Relaxed structures from a DFT study of interstitial O at the asymmetric 64° grain boundary (8 -9 1 12)/(3 2 -5 -18) in hcp Ru

They can include metastable forms and reference structures, such as a clean host or a free molecule. Learned potentials proposed many of the starting structures, and made any amorphous part.

The boundary with its guests taken out again (Ru286), relaxed in r2SCAN:
286
Lattice="10.6408 0 -0.0098 1.3638 11.6981 0.0012 0.0636 -5.6193 31.5617" pbc="T T T"
Ru 10.721 4.665 0.042
Ru 2.486 3.448 0.227
Ru 3.679 5.821 0.178
Ru 6.098 4.585 0.381
Ru 4.889 2.227 0.467
Ru 8.492 3.369 0.628
Ru 7.293 1.015 0.7
Ru 10.873 2.147 0.828
Ru 11.052 11.496 0.89
Ru 2.668 0.934 1.061
Ru 2.845 10.295 1.143
Ru 5.227 9.064 1.337
Ru 6.419 11.423 1.272
Ru 8.84 10.201 1.478
Ru 7.621 7.859 1.582
Ru 11.241 9.01 1.685
Ru 10.038 6.627 1.77
Ru 3.011 7.77 1.889
Ru 1.804 5.427 1.986
Ru 4.216 4.189 2.118
Ru 5.399 6.553 2.149
Ru 7.786 5.331 2.334
Ru 6.606 2.961 2.438
Ru 10.223 4.1 2.574
Ru 9.019 1.738 2.652
Ru 0.762 0.549 2.831
Ru 1.955 2.91 2.754
Ru 4.428 1.66 3.037
Ru 4.562 11.031 3.123
Ru 6.775 0.468 3.313
Ru 6.95 9.811 3.307
Ru 10.552 10.888 3.434
Ru 9.344 8.581 3.494
Ru 1.139 7.405 3.635
Ru 2.328 9.728 3.767
Ru 4.699 8.52 3.868
Ru 3.498 6.2 3.98
Ru 7.137 7.243 4.121
Ru 5.945 4.91 4.173
Ru 9.496 6.139 4.249
Ru 8.327 3.728 4.325
Ru 3.647 3.731 4.509
Ru 1.334 4.853 4.55
Ru 2.472 1.254 4.677
Ru 10.746 2.557 4.692
Ru 6.137 2.399 5.016
Ru 8.554 1.067 5.136
Ru 4.856 0.125 5.248
Ru 0.261 0.06 5.348
Ru 8.662 10.492 5.302
Ru 11.044 9.419 5.582
Ru 6.383 9.201 5.7
Ru 4.01 10.405 5.733
Ru 5.228 6.877 5.844
Ru 2.922 8.072 5.828
Ru 11.282 6.948 6.015
Ru 8.953 7.979 6.045
Ru 10 4.614 6.147
Ru 7.363 5.233 6.349
Ru 3.932 2.574 6.502
Ru 3.12 5.397 6.567
Ru 8.406 2.809 6.772
Ru 1.443 3.34 7.011
Ru 6.777 0.523 7.135
Ru 2.137 0.79 7.078
Ru 0.51 -1.317 7.51
Ru 7.046 7.53 7.54
Ru 6.12 3.113 7.615
Ru 10.413 1.247 7.834
Ru 6.464 10.278 7.848
Ru 0.887 5.734 8.009
Ru 5.415 5.619 8.096
Ru 4.549 8.248 8.069
Ru 10.718 8.48 8.102
Ru 4.479 0.993 8.318
Ru 8.727 -0.731 8.484
Ru 9.82 3.869 8.542
Ru 3.653 3.684 8.714
Ru 9.081 6.406 8.713
Ru 2.719 -0.992 8.842
Ru 7.978 1.892 9.08
Ru 3.102 6.244 9.102
Ru 8.39 9.023 9.183
Ru 1.955 1.704 9.372
Ru 7.36 4.479 9.44
Ru 2.364 8.758 9.519
Ru 6.349 -0.107 9.67
Ru 0.26 -0.324 9.913
Ru 1.364 4.152 9.883
Ru 6.606 7.029 9.952
Ru 5.589 2.492 10.125
Ru 11.245 6.836 10.216
Ru 5.942 9.586 10.308
Ru 10.241 2.202 10.435
Ru 4.905 5.055 10.571
Ru 10.585 9.388 10.569
Ru 3.868 0.481 10.757
Ru 9.533 4.845 10.854
Ru 4.245 7.652 10.944
Ru 8.531 0.233 11.024
Ru 3.224 3.052 11.228
Ru 8.856 7.396 11.218
Ru 2.164 -1.493 11.363
Ru 7.819 2.847 11.492
Ru 2.509 5.658 11.634
Ru 6.8 -1.739 11.669
Ru 1.484 1.066 11.865
Ru 7.144 5.403 11.919
Ru 1.814 8.235 12.042
Ru 6.112 0.848 12.12
Ru 0.777 3.654 12.317
Ru 6.443 7.999 12.356
Ru 10.413 -0.905 12.48
Ru 5.434 3.429 12.586
Ru 10.734 6.246 12.713
Ru 4.398 -1.14 12.761
Ru 9.708 1.667 12.931
Ru 4.732 6.021 13.008
Ru 10.056 8.813 13.125
Ru 3.714 1.435 13.233
Ru 9.028 4.253 13.372
Ru 4.05 8.578 13.431
Ru 7.994 -0.316 13.56
Ru 3.026 4.027 13.669
Ru 8.34 6.836 13.796
Ru 1.997 -0.546 13.865
Ru 7.312 2.261 14.018
Ru 2.331 6.609 14.085
Ru 6.286 -2.291 14.219
Ru 1.307 2.032 14.311
Ru 0.273 -2.521 14.509
Ru 6.62 4.854 14.452
Ru 5.599 0.276 14.655
Ru 11.259 4.624 14.746
Ru 10.226 0.043 14.945
Ru 5.931 7.426 14.878
Ru 4.907 2.86 15.102
Ru 10.565 7.2 15.168
Ru 3.883 -1.701 15.312
Ru 9.541 2.631 15.382
Ru 4.216 5.443 15.541
Ru 8.513 -1.937 15.598
Ru 3.188 0.869 15.745
Ru 8.852 5.216 15.818
Ru 7.823 0.642 16.022
Ru 3.526 8.022 15.965
Ru 2.498 3.454 16.181
Ru 8.156 7.786 16.251
Ru 1.474 -1.114 16.395
Ru 7.133 3.225 16.461
Ru 1.813 6.042 16.618
Ru 6.108 -1.34 16.684
Ru 0.78 1.462 16.817
Ru 6.441 5.81 16.908
Ru 5.419 1.231 17.111
Ru 11.766 8.606 17.054
Ru 10.732 4.054 17.252
Ru 5.753 8.376 17.344
Ru 9.708 -0.523 17.478
Ru 4.727 3.825 17.545
Ru 10.043 6.632 17.698
Ru 3.699 -0.751 17.767
Ru 9.013 2.058 17.894
Ru 4.045 6.402 18.003
Ru 7.989 -2.492 18.132
Ru 3.011 1.832 18.191
Ru 8.325 4.651 18.33
Ru 1.983 -2.727 18.438
Ru 7.307 0.065 18.555
Ru 2.331 4.418 18.632
Ru 1.305 -0.16 18.85
Ru 7.641 7.226 18.802
Ru 6.606 2.657 18.977
Ru 1.626 6.99 19.083
Ru 5.596 -1.914 19.207
Ru 11.263 2.431 19.246
Ru 5.927 5.237 19.443
Ru 10.225 -2.149 19.521
Ru 4.895 0.682 19.644
Ru 10.555 5.019 19.698
Ru 9.53 0.427 19.928
Ru 5.239 7.824 19.894
Ru 4.22 3.238 20.071
Ru 9.875 7.579 20.2
Ru 3.183 -1.31 20.345
Ru 8.815 3.034 20.335
Ru 3.508 5.852 20.539
Ru 7.794 -1.567 20.619
Ru 2.506 1.24 20.709
Ru 8.172 5.605 20.806
Ru 1.455 -3.303 20.993
Ru 7.134 1.031 20.992
Ru 1.798 3.883 21.128
Ru 6.097 -3.501 21.255
Ru 0.795 -0.75 21.347
Ru 6.45 3.593 21.438
Ru 5.433 -0.944 21.611
Ru 10.675 1.933 21.68
Ru 11.779 6.41 21.65
Ru 5.69 6.192 21.892
Ru 9.676 -2.672 22.044
Ru 4.68 1.607 22.123
Ru 10.084 4.381 22.191
Ru 3.649 -2.938 22.38
Ru 8.937 -0.159 22.461
Ru 4.061 4.194 22.483
Ru 9.32 7.077 22.721
Ru 8.387 2.401 22.849
Ru 2.958 -0.32 22.85
Ru 2.219 2.216 23.021
Ru 3.313 6.817 23.078
Ru 7.56 5.092 23.245
Ru 1.321 -2.394 23.461
Ru 7.49 -2.162 23.494
Ru 6.624 0.466 23.467
Ru 11.152 0.351 23.553
Ru 5.576 -4.193 23.715
Ru 1.626 4.839 23.729
Ru 5.919 2.973 23.948
Ru 4.994 -1.445 24.022
Ru 11.529 7.402 24.053
Ru 5.262 5.562 24.428
Ru 9.902 5.296 24.484
Ru 10.596 2.746 24.552
Ru 3.633 3.277 24.791
Ru 8.919 0.688 24.996
Ru 8.108 3.511 25.061
Ru 4.676 0.853 25.214
Ru 2.04 1.471 25.416
Ru 3.086 -1.893 25.518
Ru 0.757 -0.863 25.548
Ru 9.117 -1.987 25.735
Ru 6.811 -0.791 25.719
Ru 8.029 -4.319 25.83
Ru 5.657 -3.115 25.863
Ru 0.995 -3.334 25.981
Ru 11.778 6.025 26.215
Ru 3.377 -4.407 26.261
Ru 7.183 5.96 26.315
Ru 3.485 5.019 26.427
Ru 5.902 3.686 26.547
Ru 1.293 3.529 26.871
Ru 9.567 4.831 26.886
Ru 10.705 1.233 27.013
Ru 8.392 2.354 27.054
Ru 3.712 2.358 27.238
Ru 2.543 -0.054 27.314
Ru 4.903 -1.158 27.442
Ru 6.094 1.176 27.39
Ru 8.541 -0.115 27.583
Ru 7.34 -2.435 27.695
Ru 9.711 -3.642 27.796
Ru 10.901 -1.32 27.928
Ru 1.487 -4.803 28.129
Ru 2.695 -2.496 28.069
Ru 5.089 -3.725 28.256
Ru 5.264 5.617 28.25
Ru 7.477 -4.945 28.44
Ru 7.612 4.426 28.526
Ru 11.277 5.537 28.731
Ru 10.085 3.175 28.809
Ru 3.02 4.348 28.91
Ru 1.816 1.985 28.989
Ru 5.434 3.125 29.125
Ru 4.254 0.754 29.229
Ru 6.64 -0.467 29.414
Ru 7.823 1.896 29.445
Ru 10.235 0.658 29.577
Ru 9.028 -1.685 29.674
Ru 2.001 -0.541 29.793
Ru 0.798 -2.924 29.878
Ru 4.418 -1.773 29.981
Ru 3.199 -4.116 30.085
Ru 6.812 -2.978 30.226
Ru 5.62 -5.337 30.291
Ru 9.194 -4.209 30.42
Ru 9.371 5.151 30.502
Ru 0.987 -5.411 30.673
Ru 1.166 3.939 30.735
Ru 3.547 2.716 30.935
Ru 4.746 5.07 30.863
Ru 7.15 3.858 31.096
Ru 5.941 1.501 31.182
Ru 9.553 2.638 31.336
Ru 8.36 0.264 31.385
Ru 1.319 1.42 31.521
